Relaxed point defects in K3PdH3 (P42/mnm)

Each is one defect in a periodic cell, named by the atoms that it adds and removes. Nearby atoms may have rearranged, and its site needn't be the most stable one. Unless it was free, the lattice is the bulk crystal's, which may come from another functional.

Ag in place of one Pd atom (AgH24K24Pd7, charge -2, atomic moments summing to 0.4 μB), relaxed in r2SCAN:
56
Lattice="0 0 10.2596 10.7443 0 0 0 10.7443 0" pbc="T T T"
Ag 0 0 0
Pd 5.372 0 -0.001
Pd 5.373 5.372 0
K 2.402 8.392 0.011
H 4.225 4.161 0.078
K 2.375 2.243 0.178
H 0.469 4.083 0.931
H 4.218 0.335 1.135
H 0.322 0.216 1.63
K 8.148 5.425 2.062
K 5.404 8.196 2.102
K 5.349 2.67 2.296
K 2.711 5.321 2.263
H 8.091 8.088 2.461
H 8.069 2.801 2.573
H 2.756 8.028 2.587
H 2.704 2.679 2.773
K 8.059 0.059 2.978
K 0.038 8.053 2.962
K 0.006 2.739 3.128
K 2.73 10.721 3.192
H 5.481 5.474 3.453
H 9.079 5.406 5.038
K 7.567 7.6 4.991
Pd 0 0 5.13
Pd 5.372 -0.001 5.13
H 9.59 1.215 5.127
H 5.412 1.669 5.137
K 7.616 3.182 5.123
Pd 0 5.372 5.128
Pd 5.371 5.372 5.126
K 3.127 7.563 5.134
H 5.331 9.074 5.125
H 1.153 9.529 5.133
H 1.665 5.339 5.224
K 3.176 3.145 5.272
H 5.263 5.271 6.799
K 8.014 0.021 7.067
K 10.736 8.004 7.131
K 10.708 2.693 7.297
K 2.684 10.688 7.281
H 8.039 8.066 7.487
H 7.987 2.717 7.673
H 2.674 7.943 7.687
H 2.651 2.656 7.799
K 8.033 5.427 7.997
K 5.396 8.074 7.964
K 5.337 2.547 8.157
K 2.597 5.317 8.198
H 10.422 10.529 8.629
H 6.528 10.409 9.125
H 10.275 6.662 9.328
K 8.369 8.501 10.08
H 6.519 6.584 10.181
K 8.341 2.353 10.252
Pd 0.001 5.372 10.258

Ag in place of one Pd atom (AgH24K24Pd7, atomic moments summing to 0.4 μB), loosely relaxed in r2SCAN:
56
Lattice="0 0 10.2596 10.7443 0 0 0 10.7443 0" pbc="T T T"
Pd 0.002 0.001 1.103
K 5.331 2.715 2.036
K 2.712 5.332 2.048
K 8.033 5.404 2.045
K 5.407 8.029 2.038
H 7.981 2.732 2.429
H 2.734 7.982 2.426
H 2.701 2.699 2.515
H 8.046 8.04 2.473
H 0.004 0.004 2.801
K 10.712 2.834 2.931
K 0.002 7.904 2.914
K 2.838 10.71 2.927
K 7.903 10.742 2.911
H 5.348 5.344 3.452
H 5.354 9.111 4.73
H 9.098 5.347 4.796
Ag -0.001 10.743 4.947
K 7.585 7.591 5.03
Pd 5.374 0 5.056
K 3.165 3.161 5.073
K 7.584 3.152 5.057
Pd 0 5.373 5.057
Pd 5.375 5.375 5.137
K 3.165 7.597 5.053
H 9.56 1.191 5.174
H 1.187 9.555 5.174
H 1.648 5.401 5.316
H 5.394 1.635 5.38
H 5.399 5.403 6.813
K 7.846 0.049 7.16
K 10.738 2.908 7.169
K 0.048 7.851 7.155
K 2.913 10.743 7.173
H 2.643 2.649 7.648
H 8.108 8.109 7.606
H 8.051 2.729 7.701
H 2.731 8.053 7.698
K 5.344 2.735 8.067
K 2.726 5.347 8.058
K 8.03 5.416 8.058
K 5.417 8.021 8.068
H 10.743 10.742 9.663
H 3.712 0.007 10.139
Pd 5.375 0.002 10.114
H 10.743 3.712 10.14
Pd 0.003 5.376 10.114
H 0.007 7.039 10.063
H 7.038 10.742 10.071
K 8.64 2.105 10.203
K 2.169 2.172 10.219
H 4.18 4.196 10.187
Pd 5.373 5.374 10.18
H 6.567 6.551 10.174
K 2.109 8.643 10.202
K 8.579 8.575 10.2

Ag in place of one Pd atom (AgH24K24Pd7, charge -1), relaxed in r2SCAN:
56
Lattice="0 0 10.2596 10.7443 0 0 0 10.7443 0" pbc="T T T"
H 3.686 0.041 0.036
Pd 5.362 0.001 0.037
H 7.037 10.717 0.015
H 0.032 6.804 0.909
H 10.706 3.998 1.015
H 0.011 0.073 1.663
K 5.309 2.888 2.073
K 2.264 5.355 2.129
K 8.44 5.399 2.142
K 5.412 7.863 2.072
H 7.95 2.708 2.495
H 2.77 8.039 2.488
H 2.651 2.616 2.612
H 8.071 8.142 2.579
K 7.883 0.051 2.858
K 2.853 10.698 2.876
K 0.033 8.273 3.082
K 10.687 2.5 3.151
H 5.43 5.368 3.381
H 9.062 5.336 5.002
H 1.66 5.415 4.954
Pd 10.734 5.376 5.001
K 7.541 3.104 5.088
K 3.167 3.178 5.098
Pd 5.375 5.384 5.055
K 3.178 7.641 5.082
K 7.582 7.593 5.076
H 9.427 1.055 5.16
H 5.31 1.657 5.162
H 5.406 9.074 5.176
H 1.278 9.673 5.157
Pd 5.356 10.738 5.179
Pd 10.724 10.734 5.181
H 5.323 5.403 6.73
K 10.667 2.852 7.163
K 0.038 7.87 7.171
K 8.103 0.035 7.353
K 2.593 10.701 7.365
H 2.656 2.598 7.608
H 8.064 8.128 7.588
H 7.916 2.678 7.709
H 2.779 8.049 7.703
K 2.802 5.343 7.891
K 7.879 5.388 7.877
K 5.418 8.168 8.127
K 5.296 2.56 8.173
H 10.707 10.63 8.57
Ag 10.718 5.356 9.948
K 8.685 2.351 10.243
H 4.041 4.319 10.218
Pd 5.343 5.379 10.201
H 6.644 6.439 10.196
K 2.07 8.409 10.234
K 8.668 8.364 10.209
Pd 10.731 10.727 10.243
K 2.028 2.374 10.251

Ag in place of one Pd atom (AgH24K24Pd7, charge +1), relaxed in HSE06:
56
Lattice="0 0 10.2596 10.7443 0 0 0 10.7443 0" pbc="T T T"
Pd 5.376 0 0.001
H 7.043 0.004 0.007
K 8.493 2.176 -0.001
H 4.124 4.247 0
Pd 5.373 5.372 -0.001
H 0.011 7.055 0.003
K 8.47 8.548 -0.001
K 2.26 8.575 0.001
H 0.007 0.006 1.678
K 5.344 2.638 2.152
K 5.409 8.109 2.157
K 2.87 5.337 2.344
K 7.876 5.412 2.345
H 8.038 2.745 2.517
H 2.711 8.003 2.518
H 2.636 2.658 2.595
H 8.111 8.089 2.598
K 8.034 0.043 2.949
K 10.703 2.59 3.026
K 0.041 8.154 3.019
K 2.713 10.7 2.953
H 5.371 5.365 3.45
Pd 0 0 5.128
Pd 5.373 0 5.128
H 9.51 1.136 5.13
H 5.373 1.669 5.133
K 3.158 3.097 5.127
K 7.606 3.093 5.125
Pd 0 5.373 5.129
H 1.675 5.359 5.133
Pd 5.373 5.373 5.126
H 9.07 5.387 5.125
K 3.141 7.652 5.127
K 7.591 7.65 5.129
H 5.374 9.075 5.124
H 1.235 9.609 5.129
H 5.374 5.381 6.801
K 10.712 2.593 7.24
K 0.041 8.155 7.237
K 8.036 0.043 7.305
K 2.712 10.706 7.304
H 2.638 2.655 7.659
H 8.035 2.743 7.738
H 2.711 8.002 7.739
H 8.11 8.088 7.661
K 2.871 5.331 7.913
K 7.873 5.411 7.911
K 5.334 2.634 8.102
K 5.407 8.108 8.105
H 10.741 10.74 8.578
H -0.001 3.7 10.228
Ag 0.002 5.377 10.24
Pd 0.001 0 10.257
K 2.279 2.196 10.253
H 6.622 6.498 10.259
H 3.71 10.742 10.253

Ag in place of one Pd atom (AgH24K24Pd7, charge -1), relaxed in HSE06:
56
Lattice="0 0 10.2596 10.7443 0 0 0 10.7443 0" pbc="T T T"
H 3.678 0.01 -0.001
Pd 5.359 0.003 0.017
H 7.04 10.741 0.005
H 10.726 3.954 0.978
H 0.016 6.816 0.957
H 0 0.041 1.662
K 5.309 2.895 2.096
K 5.413 7.862 2.097
K 2.263 5.348 2.156
K 8.44 5.403 2.168
H 7.964 2.706 2.513
H 2.762 8.044 2.513
H 2.662 2.626 2.596
H 8.072 8.131 2.583
K 7.894 0.042 2.82
K 2.831 10.712 2.841
K 10.691 2.498 3.115
K 0.034 8.278 3.075
H 5.399 5.375 3.388
H 1.661 5.388 4.932
H 9.049 5.357 5.035
Pd 10.728 5.374 5.007
H 9.429 1.065 5.144
H 5.33 1.664 5.138
K 3.151 3.149 5.096
K 7.552 3.084 5.089
Pd 5.369 5.38 5.068
K 7.593 7.612 5.078
K 3.152 7.652 5.083
H 5.394 9.069 5.143
H 1.265 9.66 5.144
Pd 5.363 10.739 5.158
Pd 10.724 10.74 5.173
H 5.344 5.378 6.751
K 10.668 2.84 7.173
K 0.04 7.894 7.174
K 8.113 0.028 7.383
K 2.591 10.708 7.378
H 2.655 2.608 7.63
H 8.067 8.125 7.617
H 7.926 2.684 7.716
H 2.767 8.049 7.709
K 2.801 5.339 7.871
K 7.891 5.395 7.865
K 5.298 2.586 8.138
K 5.412 8.142 8.098
H 10.732 10.665 8.564
Ag 10.722 5.374 9.945
K 2.061 2.389 10.249
K 8.669 2.366 10.249
H 4.051 4.306 10.234
Pd 5.344 5.381 10.207
H 6.631 6.461 10.229
K 2.079 8.386 10.245
K 8.645 8.355 10.228
Pd 10.736 10.732 10.239

Ag in place of one Pd atom (AgH24K24Pd7, charge -3), relaxed in HSE06:
56
Lattice="0 0 10.2596 10.7443 0 0 0 10.7443 0" pbc="T T T"
Pd 0.002 0.005 0.009
Pd 5.372 0 0.001
H 7.046 0.052 0.029
K 8.565 2.321 0.04
H 4.518 3.922 0.001
Pd 5.373 5.372 0.001
H 6.228 6.821 0.003
K 8.413 8.489 0.015
H 0.256 3.751 0.357
H 10.737 0.051 1.685
K 2.852 5.326 2.115
K 5.403 2.586 2.195
K 7.831 5.41 2.194
K 5.317 8.17 2.175
H 2.703 2.633 2.566
H 8.058 2.659 2.597
H 2.685 8.09 2.556
H 7.945 8.198 2.588
K 8.166 0.079 3.01
K 0.031 2.885 2.999
K 10.717 7.939 2.965
K 2.522 10.71 2.954
H 5.344 5.383 3.458
H 1.525 5.258 4.461
H 5.608 1.64 4.862
Pd 0.01 0.013 5.131
Pd 5.377 0.002 5.139
H 9.748 1.352 5.13
K 3.159 3.106 5.112
Pd 5.372 5.372 5.132
Pd 10.742 5.373 5.129
K 2.966 7.519 5.107
H 1.024 9.423 5.132
K 7.79 3.231 5.154
K 7.579 7.636 5.152
H 5.15 9.108 5.414
H 9.218 5.484 5.809
H 5.402 5.36 6.806
K 10.715 7.883 7.216
K 8.229 0.036 7.309
K 0.031 2.816 7.313
K 2.589 10.667 7.265
H 2.793 2.558 7.676
H 8.065 2.657 7.707
H 2.688 8.083 7.664
H 8.041 8.117 7.694
K 5.428 2.58 8.077
K 2.909 5.338 8.071
K 7.896 5.426 8.148
K 5.346 8.164 8.078
H 0.01 10.697 8.592
H 10.479 6.94 9.7
Ag 10.742 5.368 10.233
K 2.16 8.414 10.222
H 3.698 10.684 10.232
K 2.361 2.243 10.251

Ag in place of one Pd atom (AgH24K24Pd7, atomic moments summing to 0.3 μB), relaxed in HSE06:
56
Lattice="0 0 10.2596 10.7443 0 0 0 10.7443 0" pbc="T T T"
Pd 0.001 0.003 0.048
K 2.26 2.223 0.004
H 6.601 6.528 0.001
H 0.009 3.694 0.311
H 0.004 0.025 1.729
K 5.409 8.14 2.128
K 5.341 2.637 2.165
K 2.8 5.324 2.322
K 7.942 5.426 2.319
H 8.012 2.738 2.518
H 2.748 8.03 2.516
H 2.663 2.63 2.595
H 8.078 8.14 2.596
K 8.115 0.069 2.94
K 2.634 10.706 2.929
K 10.717 2.749 3.019
K 0.033 8.045 3.043
H 5.375 5.393 3.48
H 5.391 1.686 4.94
Pd 0.01 0.011 5.129
Pd 5.377 0.024 5.122
H 9.554 1.186 5.13
K 3.156 3.085 5.124
K 7.629 3.122 5.133
H 1.684 5.348 5.129
Pd 0.004 5.378 5.124
H 9.069 5.41 5.129
K 3.14 7.636 5.123
K 7.563 7.654 5.126
H 1.204 9.573 5.128
Pd 5.373 5.37 5.162
H 5.362 9.109 5.297
H 5.374 5.355 6.84
K 10.714 2.688 7.236
K 0.031 8.009 7.195
K 8.094 0.04 7.311
K 2.656 10.673 7.326
H 2.666 2.609 7.661
H 8.007 2.718 7.741
H 2.733 8.011 7.735
H 8.086 8.122 7.655
K 2.784 5.326 7.93
K 7.968 5.427 7.944
K 5.341 2.65 8.092
K 5.408 8.105 8.104
H 10.742 10.716 8.62
H 10.73 6.966 9.821
Ag 0.001 5.341 10.236
K 2.184 8.493 10.249
K 8.515 8.511 10.247
Pd 5.366 10.738 10.249
H 7.039 0.015 10.256
K 8.53 2.225 10.258
H 4.148 4.229 10.256
Pd 5.374 5.379 10.255
H 3.693 10.71 10.253

Rh in place of one Pd atom (H24K24Pd7Rh, charge +1), loosely relaxed in r2SCAN:
56
Lattice="0 0 10.2596 10.7443 0 0 0 10.7443 0" pbc="T T T"
H 10.422 10.559 0.067
H 0.041 6.854 0.522
Pd 0.029 0.092 1.683
K 5.359 2.859 1.879
K 5.415 7.941 1.913
K 2.743 5.432 1.977
K 8.036 5.418 2.086
H 2.753 2.776 2.44
H 2.761 8.059 2.403
H 8.026 2.695 2.481
H 8.072 8.052 2.526
K 3.139 0.002 2.74
K 7.714 10.689 2.742
K 0.027 3.197 2.771
K 0.031 7.933 3.009
H 0.709 0.699 3.142
H 5.366 5.347 3.365
H 5.427 9.222 4.351
Rh 10.692 0.098 4.555
Pd 5.38 0 5.018
K 7.437 3.137 5.046
K 3.159 3.156 4.997
Pd 5.34 5.379 5.047
K 3.257 7.637 4.995
K 7.497 7.594 5.044
H 9.037 5.329 5.086
Pd 10.702 5.393 5.1
H 1.625 5.452 5.098
H 1.198 10.089 5.075
H 5.311 1.526 5.68
H 10.16 10.595 6.107
H 5.321 5.412 6.723
K 10.682 2.649 6.907
K 10.718 8.067 6.881
K 3.007 0.031 7.14
K 7.635 10.737 7.266
H 2.536 2.596 7.546
H 8.048 2.617 7.63
H 2.592 8.124 7.625
H 8.113 8.103 7.595
K 2.485 5.327 7.968
K 8.187 5.34 8.007
K 5.285 2.842 8.067
K 5.358 7.877 8.123
H 10.674 3.757 9.563
H 3.669 0.037 9.969
H 4.069 4.323 10.071
Pd 5.38 5.371 10.107
H 6.688 6.421 10.143
Pd 5.335 10.722 10.085
K 8.674 2.073 10.206
K 2.084 2.213 10.19
Pd 10.728 5.306 10.187
K 8.628 8.443 10.215
K 1.951 8.69 10.211
H 6.998 10.658 10.184

Rh in place of one Pd atom (H24K24Pd7Rh, charge +3), loosely relaxed in r2SCAN:
56
Lattice="0 0 10.2596 10.7443 0 0 0 10.7443 0" pbc="T T T"
K 2.182 2.326 0.024
H 10.25 3.588 0.007
K 2.466 8.719 0.042
K 8.508 1.652 0.139
H 4.356 4.03 0.12
Pd 0.089 5.157 0.062
H 6.732 6.398 0.061
H 0.662 6.724 0.135
K 8.868 8.289 0.139
Pd 5.566 5.197 0.229
Pd 5.554 10.639 0.329
H 7.113 10.234 0.715
H 0.128 0.111 1.04
K 2.785 5.393 1.946
H 5.493 5.247 2.247
K 8.184 5.201 2.151
K 5.661 7.965 2.166
K 5.287 2.559 2.258
K 0.111 2.572 2.636
H 2.647 2.625 2.629
H 2.833 8.11 2.603
K 3.086 10.726 2.819
K 0.255 7.523 2.93
H 8.418 7.893 2.855
K 7.808 10.442 3.341
H 8.439 2.59 3.602
Pd 5.262 5.318 3.946
H 9.488 4.214 4.225
H 4.167 0.929 5.074
K 2.682 3.604 5.079
H 8.093 1.554 5.178
Rh 8.773 3.001 5.171
Pd 10.619 5.14 5.22
K 3.563 7.674 5.18
H 1.196 6.165 5.262
K 7.702 6.796 5.26
Pd 5.285 10.437 5.291
H 6.368 9.18 5.513
K 5.861 2.876 5.646
H 5.008 5.411 5.632
H 9.38 4.263 6.126
H 8.446 2.612 6.753
K 8.343 10.426 7.058
K 2.886 10.714 7.389
K 0.224 2.678 7.612
H 2.901 2.729 7.615
K 0.31 7.582 7.61
H 8.382 7.801 7.704
H 3.019 8.028 7.795
H 0.187 10.52 7.936
K 3.109 5.388 8.265
K 5.72 8.169 8.288
K 8.22 5.184 8.411
K 5.277 2.306 8.698
Pd 0.148 10.682 9.601
H 3.969 0.303 10.204

One Pd vacancy (H48K48Pd15), relaxed in r2SCAN:
111
Lattice="0 10.7443 -10.2596 10.7443 0 -10.2596 0 -21.4886 0" pbc="T T T"
H 10.742 0.093 -18.847
H 8.394 -2.881 -17.959
H 8.31 7.857 -17.89
K 8.021 -0.163 -17.551
K 7.996 -10.966 -17.462
K 10.458 -8.237 -17.5
K 10.493 2.658 -17.475
H 9.274 -6.166 -15.468
K 7.911 -3.596 -15.459
H 6.172 -1.473 -15.474
H 9.404 -9.74 -15.361
K 7.2 -7.929 -15.4
H 9.403 1.003 -15.429
K 7.2 2.817 -15.395
Pd 5.373 -10.746 -15.331
K 7.911 7.147 -15.349
H 6.173 9.27 -15.334
H 9.274 4.578 -15.238
H 5.194 -5.373 -13.731
H 5.512 5.361 -13.728
K 10.487 -8.09 -13.305
K 7.987 -0.224 -13.333
K 10.452 2.502 -13.281
K 8.015 -10.91 -13.247
H 8.307 -2.889 -12.917
H 8.389 -13.628 -12.846
H 7.767 -8.202 -12.78
H 2.968 -2.46 -12.803
H 7.768 2.451 -12.798
H 2.969 8.193 -12.782
K 5.674 -13.515 -12.359
K 5.068 -7.98 -12.355
K 8.035 -5.553 -12.385
K 5.601 -2.764 -12.362
K 5.141 2.755 -12.353
K 2.709 5.547 -12.368
K 8.208 -16.383 -12.322
K 2.527 -5.112 -12.31
H 10.733 -10.672 -11.943
H 9.926 -17.717 -10.277
Pd 5.444 -16.118 -10.268
H 6.798 -15.125 -10.272
K 9.015 -13.272 -10.274
K 2.548 -12.583 -10.269
H 6.867 -11.505 -10.271
Pd 5.373 -10.745 -10.27
Pd 10.735 -10.664 -10.265
H 3.879 -9.985 -10.269
K 8.198 -8.908 -10.269
K 1.731 -8.219 -10.264
H 9.913 -6.822 -10.304
H 3.948 -6.366 -10.266
Pd 5.302 -5.372 -10.27
H 6.652 -4.378 -10.275
H 0.82 -3.775 -10.261
K 8.898 -2.584 -10.274
K 2.524 -1.719 -10.271
H 6.82 -0.841 -10.281
Pd 5.373 -0.001 -10.27
H 3.926 0.838 -10.259
K 8.222 1.716 -10.267
K 1.847 2.582 -10.264
H 4.093 4.377 -10.263
H 0.832 6.821 -10.234
H 0.012 -10.819 -8.592
K 8.219 -16.38 -8.228
K 5.678 -13.51 -8.184
K 5.072 -7.977 -8.179
K 8.035 -5.549 -8.171
K 2.539 -5.108 -8.215
K 5.605 -2.756 -8.184
K 5.145 2.761 -8.176
K 2.711 5.552 -8.152
H 2.979 -13.288 -7.758
H 7.777 -8.195 -7.755
H 7.777 -19.031 -7.736
H 2.357 -7.863 -7.692
H 2.977 -2.454 -7.739
H 2.439 2.887 -7.621
K 2.731 -10.581 -7.291
K 0.294 -2.505 -7.255
K 0.259 -13.401 -7.234
K 2.758 0.222 -7.205
H 5.552 -16.118 -6.808
H 5.234 -5.363 -6.812
H 1.474 -4.58 -5.285
H 1.342 -11.75 -5.176
Pd 5.373 -10.745 -5.208
H 4.573 -9.272 -5.204
K 2.836 -7.15 -5.188
Pd 0.002 -5.373 -5.243
H 4.574 -20.018 -5.066
K 2.835 -17.895 -5.08
Pd 5.373 -16.118 -5.14
H 1.472 -15.325 -5.082
K 3.546 -13.562 -5.139
Pd 0.001 -10.745 -5.139
Pd 5.373 -5.373 -5.14
K 3.546 -2.818 -5.143
H 1.343 -1.005 -5.108
Pd 0.001 -0.001 -5.139
Pd 0.001 -16.118 -5.033
K 2.751 -10.525 -3.075
K 0.254 -2.659 -3.061
K 0.288 -13.254 -3.039
K 2.725 0.161 -2.987
H 2.352 -18.61 -2.579
H 2.436 -7.86 -2.648
H 0.005 -0.095 -1.688
Pd 0 -5.373 -0.009
Pd 0.011 -0.083 -0.011

One H vacancy (H23K24Pd8, charge +2, atomic moments summing to 0.6 μB), loosely relaxed in r2SCAN:
55
Lattice="0 0 10.2596 10.7443 0 0 0 10.7443 0" pbc="T T T"
K 8.63 1.924 0.012
K 8.726 8.523 0.017
H 3.724 0.255 0.201
H 10.585 3.734 0.289
H 10.668 10.669 0.312
Pd 0.147 0.151 1.947
K 5.415 2.663 1.918
K 8.01 5.393 1.946
K 2.666 5.517 1.923
K 5.497 8.006 1.926
H 7.94 2.719 2.445
H 2.829 8.041 2.41
H 5.322 5.327 2.485
H 8.172 8.071 2.621
K 3.168 10.557 2.908
K 7.852 0.015 3.024
K 10.441 3.135 2.974
K 0.124 7.862 3.021
H 0.757 0.765 3.452
Pd 5.312 5.32 4.16
H 5.093 1.579 4.401
H 1.615 5.408 4.449
Pd 0.045 0.036 4.842
H 9.547 1.15 4.972
H 1.214 9.59 4.969
Pd 5.348 0.071 5.077
K 7.365 3.152 5.086
K 3.165 3.294 5.14
Pd 0.075 5.35 5.083
K 7.504 7.365 5.129
K 3.311 7.536 5.072
H 9.264 5.256 5.708
H 5.568 9.292 5.74
H 5.309 5.314 5.875
K 10.574 2.868 7.008
K 2.9 10.664 7.019
K 0.05 7.766 7.095
K 7.769 10.689 7.131
H 2.486 2.562 7.574
H 8.189 8.081 7.642
H 7.971 2.619 7.737
H 2.722 8.06 7.708
K 5.276 2.622 8.232
K 2.62 5.381 8.205
K 8.099 5.354 8.234
K 5.459 8.076 8.239
H 0.183 6.976 9.839
H 6.98 10.511 9.934
H 6.496 6.43 10.148
Pd 5.35 0.01 10.192
K 1.984 2.193 10.153
H 4.044 4.11 10.234
Pd 0.012 5.351 10.195
K 2.105 8.813 10.234
Pd 5.276 5.276 10.254
